Relaxed structures from a DFT study of an N vacancy near the interface of pseudomorphic Al0.25Ga0.75N on GaN(0001)

They can include metastable forms and reference structures, such as a clean host or a free molecule. Learned potentials proposed many of the starting structures, and made any amorphous part.

A periodic cell (Al40Ga280N319, charge -1), relaxed in HSE06:
639
Lattice="12.7344 11.0283 0 -12.7344 11.0283 0 0 0 25.7721" pbc="T T T"
N 6.497 7.426 0.547
N 0.005 1.847 0.713
N -4.779 4.599 0.714
N -1.589 4.603 0.715
N 1.589 4.597 0.715
N -6.365 7.359 0.671
N -3.181 7.362 0.717
N 0.015 7.352 0.673
N -11.132 10.117 0.713
N -7.957 10.121 0.718
N -4.774 10.124 0.721
N -1.587 10.107 0.72
N 1.619 10.086 0.732
N 4.778 10.103 0.707
N 7.995 10.139 0.69
N 11.158 10.117 0.705
N -9.545 12.885 0.672
N -6.372 12.903 0.732
N -3.182 12.869 0.673
N 0.009 12.857 0.719
N 3.187 12.861 0.671
N 6.369 12.869 0.711
N 9.561 12.881 0.664
N -4.777 15.627 0.707
N -1.584 15.619 0.713
N 1.593 15.62 0.714
N 4.777 15.623 0.714
N -3.137 18.393 0.69
N 0.019 18.383 0.664
N 3.191 18.387 0.714
N 4.782 4.667 0.755
N 3.249 7.323 0.755
Ga -3.181 3.679 1.339
Ga -4.779 6.441 1.339
Ga -1.578 6.443 1.343
Ga -6.367 9.194 1.341
Ga 0.01 9.179 1.347
Ga 6.403 9.21 1.301
Ga 9.566 9.197 1.336
Ga -1.597 11.95 1.342
Ga 1.607 11.929 1.346
Ga 4.774 11.938 1.338
Ga -11.131 11.962 1.341
Ga -7.964 11.968 1.346
Ga -4.781 11.972 1.347
Ga 7.976 11.963 1.334
Ga 11.144 11.956 1.335
Ga -3.189 14.706 1.339
Ga 3.185 14.692 1.339
Ga -4.739 17.481 1.301
Ga -1.567 17.465 1.334
Ga 1.596 17.463 1.337
Ga 4.784 17.465 1.339
Ga 0.01 20.217 1.334
Ga 0.002 3.683 1.356
Ga 3.195 3.7 1.353
Ga 1.615 6.435 1.354
Ga 3.213 9.145 1.391
Ga -9.546 9.197 1.352
Ga -3.184 9.199 1.356
Ga 0.003 14.696 1.351
Ga 6.366 14.703 1.35
Ga -6.391 14.754 1.391
Ga 4.971 6.546 1.457
N 3.114 3.625 3.293
N -3.199 3.676 3.295
N -0.039 3.66 3.306
N -4.793 6.434 3.296
N -1.623 6.437 3.299
N 1.508 6.404 3.294
N 3.213 9.045 3.343
N -9.551 9.188 3.305
N -6.373 9.192 3.298
N -3.199 9.203 3.308
N -0.008 9.182 3.303
N 6.395 9.23 3.255
N 9.562 9.192 3.288
N -11.159 11.93 3.297
N -1.605 11.948 3.298
N 1.601 11.903 3.303
N 4.763 11.922 3.294
N 11.132 11.943 3.292
N -7.971 11.953 3.302
N -4.808 11.984 3.304
N 7.964 11.956 3.29
N -3.209 14.706 3.294
N -0.005 14.687 3.304
N 3.177 14.687 3.296
N 6.356 14.694 3.302
N -6.478 14.807 3.343
N -4.725 17.464 3.255
N -1.576 17.455 3.289
N 1.594 17.454 3.294
N 4.773 17.457 3.296
N 0 20.207 3.291
Ga 6.288 7.305 3.658
Ga -0.012 1.828 3.932
Ga -4.789 4.592 3.93
Ga -1.613 4.598 3.934
Ga 1.552 4.576 3.934
Ga -0.027 7.347 3.942
Ga -6.376 7.355 3.936
Ga -3.204 7.359 3.933
Ga 1.624 10.038 3.937
Ga -11.149 10.1 3.932
Ga -7.961 10.118 3.935
Ga -4.793 10.134 3.932
Ga -1.594 10.11 3.935
Ga 4.773 10.058 3.919
Ga 7.967 10.108 3.918
Ga 11.144 10.106 3.925
Ga 0.004 12.841 3.93
Ga 3.181 12.844 3.934
Ga 6.357 12.847 3.924
Ga -9.571 12.854 3.941
Ga -6.412 12.935 3.937
Ga -3.198 12.875 3.935
Ga 9.546 12.868 3.933
Ga -4.818 15.646 3.919
Ga -1.606 15.616 3.924
Ga 1.586 15.613 3.929
Ga 4.766 15.615 3.93
Ga -3.176 18.381 3.918
Ga 0.002 18.372 3.932
Ga 3.182 18.376 3.932
Ga 4.552 4.768 4.011
Ga 3.218 7.076 4.012
N 6.31 7.319 5.754
N -0.014 1.828 5.892
N -4.789 4.592 5.889
N -1.611 4.591 5.894
N 1.567 4.583 5.902
N -0.025 7.346 5.901
N -6.379 7.351 5.892
N -3.202 7.352 5.892
N -11.153 10.099 5.89
N -7.968 10.107 5.893
N -4.787 10.111 5.89
N -1.601 10.107 5.893
N 1.581 10.101 5.893
N 4.761 10.099 5.88
N 7.949 10.097 5.877
N 11.135 10.102 5.884
N -9.57 12.853 5.9
N -6.38 12.864 5.893
N -3.193 12.865 5.891
N -0.007 12.859 5.887
N 3.177 12.858 5.89
N 6.357 12.858 5.883
N 9.539 12.859 5.89
N -4.79 15.616 5.88
N -1.601 15.618 5.883
N 1.584 15.617 5.887
N 4.765 15.618 5.888
N -3.197 18.375 5.877
N -0.009 18.373 5.889
N 3.175 18.375 5.889
N 4.752 4.561 5.972
N 3.14 7.351 5.973
Ga -3.199 3.669 6.524
Ga -0.02 3.667 6.529
Ga 3.155 3.66 6.55
Ga -4.789 6.429 6.525
Ga -1.612 6.429 6.528
Ga 4.752 6.421 6.519
Ga 6.348 9.145 6.461
Ga -9.559 9.186 6.524
Ga -6.376 9.19 6.524
Ga -3.195 9.191 6.523
Ga -0.009 9.184 6.527
Ga 3.17 9.182 6.53
Ga 9.539 9.182 6.512
Ga -11.158 11.937 6.527
Ga -7.971 11.948 6.527
Ga -4.789 11.95 6.52
Ga -1.602 11.945 6.522
Ga 1.583 11.937 6.519
Ga 4.769 11.93 6.515
Ga 7.945 11.932 6.516
Ga 11.13 11.938 6.522
Ga -6.381 14.7 6.529
Ga -3.2 14.708 6.515
Ga -0.011 14.698 6.517
Ga 3.175 14.695 6.521
Ga 6.356 14.695 6.52
Ga -4.823 17.467 6.46
Ga -1.609 17.455 6.515
Ga 1.583 17.455 6.522
Ga 4.765 17.456 6.523
Ga -0.01 20.211 6.522
Ga 1.561 6.42 6.55
N 6.358 9.174 8.442
N -4.795 17.462 8.442
N -3.197 3.67 8.482
N -0.018 3.667 8.491
N 3.161 3.665 8.506
N -4.787 6.429 8.482
N -1.608 6.428 8.487
N 1.569 6.422 8.507
N 4.768 6.43 8.489
N -9.559 9.185 8.485
N -6.376 9.187 8.482
N -3.194 9.187 8.485
N -0.011 9.187 8.486
N 3.173 9.193 8.495
N 9.543 9.185 8.473
N -11.156 11.939 8.486
N -7.969 11.943 8.486
N -4.785 11.944 8.48
N -1.601 11.945 8.481
N 1.582 11.943 8.479
N 4.769 11.94 8.475
N 7.948 11.939 8.474
N 11.131 11.94 8.48
N -6.371 14.697 8.495
N -3.193 14.704 8.475
N -0.008 14.701 8.479
N 3.175 14.699 8.479
N 6.357 14.699 8.48
N -1.603 17.456 8.473
N 1.583 17.456 8.479
N 4.766 17.456 8.481
N -0.01 20.212 8.479
Ga -0.013 1.829 9.119
Ga -4.786 4.591 9.115
Ga -1.607 4.59 9.119
Ga 1.574 4.587 9.132
Ga 4.764 4.591 9.109
Ga -6.377 7.349 9.114
Ga -3.196 7.349 9.118
Ga -0.016 7.349 9.123
Ga 3.172 7.346 9.108
Ga 6.357 7.347 9.104
Ga -11.154 10.103 9.117
Ga -7.966 10.107 9.117
Ga -4.785 10.109 9.116
Ga -1.6 10.108 9.116
Ga 1.582 10.107 9.119
Ga 4.775 10.099 9.102
Ga 7.941 10.097 9.094
Ga 11.132 10.102 9.112
Ga -9.563 12.857 9.123
Ga -6.375 12.862 9.119
Ga -3.194 12.866 9.109
Ga -0.008 12.862 9.113
Ga 3.177 12.858 9.108
Ga 6.358 12.858 9.11
Ga 9.539 12.858 9.11
Ga -4.785 15.629 9.102
Ga -1.603 15.62 9.109
Ga 1.585 15.618 9.112
Ga 4.765 15.618 9.114
Ga -3.203 18.371 9.094
Ga -0.012 18.374 9.109
Ga 3.174 18.374 9.115
N -0.008 1.83 11.078
N -4.781 4.594 11.075
N -1.604 4.593 11.079
N 1.583 4.591 11.088
N 4.765 4.592 11.074
N -6.375 7.349 11.07
N -3.193 7.348 11.077
N 3.174 7.346 11.074
N 6.362 7.35 11.063
N -0.012 7.351 11.078
N -11.152 10.106 11.076
N -7.963 10.107 11.076
N -4.785 10.108 11.076
N -1.598 10.109 11.076
N 1.581 10.109 11.078
N 4.775 10.106 11.066
N 7.948 10.105 11.06
N 11.137 10.106 11.071
N -9.559 12.859 11.078
N -6.374 12.859 11.079
N -3.191 12.865 11.067
N -0.007 12.861 11.073
N 3.178 12.862 11.066
N 6.361 12.861 11.07
N 9.543 12.862 11.067
N -4.779 15.626 11.066
N -1.6 15.622 11.069
N 1.588 15.621 11.072
N 4.766 15.622 11.073
N -3.193 18.373 11.059
N -0.007 18.376 11.065
N 3.177 18.374 11.074
Ga -3.192 3.67 11.711
Ga -0.01 3.671 11.705
Ga 3.177 3.67 11.712
Ga -4.785 6.432 11.712
Ga -1.599 6.431 11.715
Ga 1.582 6.433 11.712
Ga 4.77 6.431 11.704
Ga -9.557 9.187 11.7
Ga -6.373 9.185 11.712
Ga -3.191 9.189 11.701
Ga -0.008 9.187 11.714
Ga 3.179 9.187 11.693
Ga 6.361 9.184 11.705
Ga 9.541 9.185 11.688
Ga -11.149 11.944 11.714
Ga -7.967 11.945 11.714
Ga -4.779 11.947 11.711
Ga -1.601 11.948 11.709
Ga 1.587 11.946 11.71
Ga 4.768 11.943 11.705
Ga 7.953 11.942 11.703
Ga 11.132 11.943 11.709
Ga -6.373 14.704 11.693
Ga -3.191 14.702 11.705
Ga -0.007 14.702 11.696
Ga 3.177 14.698 11.708
Ga 6.36 14.7 11.697
Ga -4.784 17.461 11.705
Ga -1.599 17.46 11.703
Ga 1.583 17.459 11.708
Ga 4.771 17.459 11.711
Ga -0.008 20.212 11.708
N -9.554 9.189 13.65
N 3.18 9.19 13.645
N 9.546 9.188 13.64
N -6.37 14.703 13.645
N -0.004 14.703 13.646
N 6.363 14.703 13.647
N -3.189 3.64 13.673
N 3.179 3.639 13.675
N -0.006 3.674 13.654
N -4.81 6.449 13.674
N -1.567 6.449 13.677
N 1.557 6.45 13.675
N 4.802 6.45 13.669
N -6.371 9.154 13.674
N -3.188 9.189 13.651
N -0.005 9.155 13.676
N 6.364 9.154 13.668
N -11.117 11.962 13.676
N -7.993 11.962 13.676
N -4.748 11.963 13.674
N -1.626 11.964 13.672
N 1.618 11.964 13.672
N 4.741 11.963 13.668
N 7.985 11.962 13.667
N 11.108 11.963 13.671
N -3.187 14.668 13.669
N 3.18 14.668 13.671
N -4.809 17.478 13.668
N -1.566 17.478 13.666
N 1.558 17.477 13.671
N 4.802 17.477 13.673
N -0.004 20.182 13.67
Ga -0.005 1.838 14.29
Ga -4.781 4.593 14.289
Ga -1.595 4.593 14.291
Ga 1.586 4.593 14.288
Ga 4.774 4.594 14.285
Al -6.371 7.351 14.276
Ga -3.188 7.353 14.291
Al -0.004 7.352 14.276
Ga 3.18 7.353 14.285
Al 6.364 7.351 14.269
Ga -11.145 10.107 14.289
Ga -7.964 10.107 14.291
Ga -4.777 10.108 14.29
Ga -1.597 10.108 14.29
Ga 1.59 10.107 14.286
Ga 4.77 10.107 14.284
Ga 7.957 10.106 14.282
Ga 11.136 10.106 14.283
Al -9.554 12.865 14.276
Ga -6.37 12.868 14.287
Al -3.187 12.866 14.274
Ga -0.004 12.867 14.288
Al 3.18 12.865 14.272
Ga 6.363 12.866 14.284
Al 9.546 12.865 14.272
Ga -4.78 15.621 14.284
Ga -1.594 15.621 14.284
Ga 1.587 15.621 14.286
Ga 4.773 15.621 14.287
Ga -3.187 18.381 14.282
Al -0.004 18.379 14.271
Ga 3.18 18.381 14.288
N 0 1.874 16.247
N -4.807 4.579 16.246
N -1.562 4.579 16.248
N 1.561 4.578 16.246
N 4.805 4.578 16.242
N -6.368 7.353 16.172
N -3.185 7.388 16.248
N -0.001 7.353 16.172
N 3.183 7.388 16.242
N 6.367 7.353 16.165
N -11.112 10.092 16.246
N -7.99 10.092 16.248
N -4.746 10.092 16.248
N -1.623 10.092 16.248
N 1.621 10.092 16.244
N 4.744 10.093 16.241
N 7.989 10.093 16.239
N 11.113 10.093 16.24
N -9.551 12.867 16.172
N -6.368 12.901 16.245
N -3.184 12.866 16.169
N -0.001 12.901 16.245
N 3.182 12.867 16.168
N 6.366 12.902 16.241
N 9.55 12.868 16.167
N -4.806 15.606 16.241
N -1.561 15.605 16.241
N 1.561 15.606 16.244
N 4.804 15.606 16.245
N -3.183 18.416 16.239
N 0 18.38 16.166
N 3.183 18.416 16.246
Ga -3.184 3.669 16.849
Al 0 3.678 16.847
Ga 3.183 3.669 16.849
Ga 1.584 6.438 16.849
Ga 4.782 6.438 16.845
Al -9.551 9.191 16.846
Al -3.184 9.191 16.848
Al 3.183 9.191 16.841
Ga 6.367 9.183 16.843
Al 9.552 9.191 16.838
Ga 1.598 11.951 16.849
Ga 4.767 11.952 16.845
Ga 7.966 11.953 16.844
Ga 11.135 11.952 16.846
Al -6.368 14.705 16.842
Ga -3.184 14.696 16.846
Al 0 14.704 16.844
Ga 3.183 14.696 16.848
Al 6.366 14.705 16.844
Ga -4.782 17.466 16.843
Ga -1.584 17.465 16.844
Ga 1.584 17.466 16.848
Ga 4.782 17.466 16.85
Ga 0 20.211 16.846
Ga -4.783 6.438 16.851
Ga -1.585 6.439 16.852
Ga -6.368 9.183 16.852
Ga 0 9.183 16.851
Ga -11.135 11.953 16.85
Ga -7.966 11.953 16.851
Ga -4.769 11.953 16.85
Ga -1.6 11.952 16.851
N 0.004 3.68 18.739
N -9.548 9.193 18.738
N -3.182 9.193 18.741
N 3.184 9.192 18.732
N 9.556 9.194 18.728
N -6.366 14.706 18.733
N 0.003 14.704 18.736
N 6.369 14.707 18.736
N -3.181 3.643 18.805
N 3.186 3.642 18.805
N -4.806 6.455 18.808
N -1.556 6.456 18.809
N 1.562 6.454 18.806
N 4.811 6.455 18.8
N -6.365 9.156 18.809
N 0.002 9.155 18.808
N 6.37 9.157 18.799
N -11.106 11.97 18.807
N -7.989 11.969 18.808
N -4.741 11.969 18.808
N -1.622 11.967 18.808
N 1.626 11.967 18.806
N 4.744 11.97 18.802
N 7.994 11.972 18.8
N 11.113 11.97 18.803
N -3.18 14.667 18.802
N 3.185 14.668 18.805
N -4.803 17.481 18.799
N -1.553 17.48 18.8
N 1.563 17.481 18.804
N 4.811 17.482 18.807
N 0.004 20.183 18.803
Ga 0.004 1.85 19.412
Ga -4.78 4.594 19.412
Ga -1.582 4.595 19.413
Ga 1.59 4.595 19.416
Ga 4.785 4.594 19.409
Al -6.365 7.355 19.413
Ga -3.181 7.363 19.415
Al 0.005 7.354 19.415
Ga 3.187 7.362 19.409
Al 6.371 7.355 19.401
Ga -11.132 10.109 19.412
Ga -7.963 10.11 19.414
Ga -4.766 10.109 19.416
Ga -1.595 10.107 19.416
Ga 1.602 10.106 19.414
Ga 4.768 10.108 19.404
Ga 7.971 10.11 19.4
Ga 11.14 10.109 19.406
Al -9.547 12.872 19.414
Ga -6.365 12.878 19.414
Al -3.181 12.867 19.412
Ga 0.003 12.874 19.413
Al 3.185 12.868 19.41
Ga 6.369 12.876 19.408
Al 9.554 12.87 19.407
Ga -4.78 15.618 19.405
Ga -1.582 15.62 19.409
Ga 1.587 15.621 19.411
Ga 4.784 15.621 19.412
Ga -3.177 18.391 19.4
Al 0.004 18.383 19.407
Ga 3.187 18.391 19.412
N -6.363 7.357 21.302
N 0.009 7.355 21.305
N 6.378 7.358 21.287
N -9.544 12.876 21.304
N -3.179 12.867 21.301
N 3.186 12.868 21.299
N 9.558 12.874 21.295
N 0.009 18.385 21.295
N 0.007 1.882 21.368
N -4.804 4.581 21.369
N -1.553 4.582 21.37
N 1.568 4.583 21.374
N 4.814 4.582 21.363
N -3.179 7.394 21.372
N 3.191 7.393 21.363
N -11.103 10.097 21.368
N -7.986 10.097 21.372
N -4.739 10.096 21.373
N -1.618 10.092 21.373
N 1.631 10.091 21.371
N 4.742 10.096 21.358
N 8.004 10.1 21.352
N 11.12 10.098 21.362
N -6.363 12.911 21.372
N 0.005 12.903 21.371
N 6.37 12.908 21.364
N -4.803 15.602 21.358
N -1.554 15.605 21.365
N 1.563 15.607 21.368
N 4.811 15.608 21.369
N -3.169 18.424 21.353
N 3.189 18.422 21.369
Ga 6.375 9.196 21.949
Ga -4.766 17.465 21.949
Ga -3.177 3.674 21.974
Al 0.008 3.683 21.977
Ga 3.195 3.678 21.985
Ga -4.778 6.442 21.977
Ga -1.576 6.443 21.978
Ga 1.597 6.444 21.986
Ga 4.791 6.443 21.967
Al -9.545 9.196 21.976
Ga -6.363 9.187 21.978
Al -3.179 9.195 21.98
Ga 0.008 9.184 21.981
Al 3.191 9.188 21.98
Al 9.56 9.196 21.962
Ga 1.605 11.949 21.979
Ga -11.128 11.96 21.976
Ga -7.961 11.96 21.981
Ga -4.766 11.959 21.981
Ga -1.595 11.953 21.979
Ga 4.772 11.954 21.972
Ga 7.973 11.959 21.967
Ga 11.142 11.958 21.971
Al -6.365 14.713 21.98
Ga -3.179 14.698 21.973
Al 0.005 14.704 21.976
Ga 3.187 14.696 21.975
Al 6.371 14.707 21.974
Ga -1.575 17.468 21.967
Ga 1.591 17.468 21.973
Ga 4.788 17.469 21.975
Ga 0.008 20.214 21.971
N -3.177 3.646 23.928
N 0.008 3.685 23.868
N 3.201 3.655 23.941
N -4.804 6.459 23.932
N -1.548 6.461 23.933
N 1.58 6.463 23.942
N 4.835 6.468 23.912
N -9.543 9.196 23.868
N -6.363 9.157 23.934
N -3.18 9.198 23.873
N 0.009 9.154 23.936
N 3.195 9.181 23.873
N 6.381 9.181 23.89
N 9.565 9.198 23.851
N -11.098 11.978 23.931
N -7.986 11.978 23.936
N -4.742 11.978 23.937
N -1.622 11.969 23.934
N 1.633 11.96 23.936
N 4.746 11.97 23.926
N 8.003 11.981 23.919
N 11.117 11.975 23.925
N -6.369 14.72 23.873
N -3.177 14.666 23.928
N 0.007 14.701 23.869
N 3.188 14.664 23.93
N 6.371 14.709 23.866
N -4.776 17.477 23.89
N -1.539 17.481 23.92
N 1.568 17.482 23.928
N 4.816 17.484 23.931
N 0.011 20.184 23.926
Ga 0.008 1.852 24.535
Ga -4.776 4.597 24.534
Ga -1.58 4.601 24.537
Ga 1.597 4.601 24.543
Al -6.362 7.358 24.545
Ga -3.176 7.364 24.538
Al 6.41 7.376 24.476
Ga -11.13 10.116 24.534
Ga -7.958 10.118 24.538
Ga -4.768 10.118 24.54
Ga -1.588 10.108 24.54
Ga 4.779 10.106 24.53
Ga 7.978 10.118 24.517
Ga 11.148 10.113 24.527
Al -9.541 12.883 24.549
Al -3.18 12.871 24.547
Ga 0.008 12.867 24.539
Al 3.189 12.864 24.545
Ga 6.372 12.873 24.531
Al 9.559 12.876 24.539
Ga -4.776 15.628 24.53
Ga -1.581 15.622 24.532
Ga 1.592 15.621 24.534
Ga 4.783 15.622 24.534
Ga -3.166 18.391 24.517
Al 0.012 18.384 24.539
Ga 3.191 18.391 24.534
Ga 4.792 4.631 24.57
Ga 3.222 7.35 24.571
Al 0.016 7.355 24.551
Ga 1.614 10.096 24.55
Ga -6.366 12.894 24.55
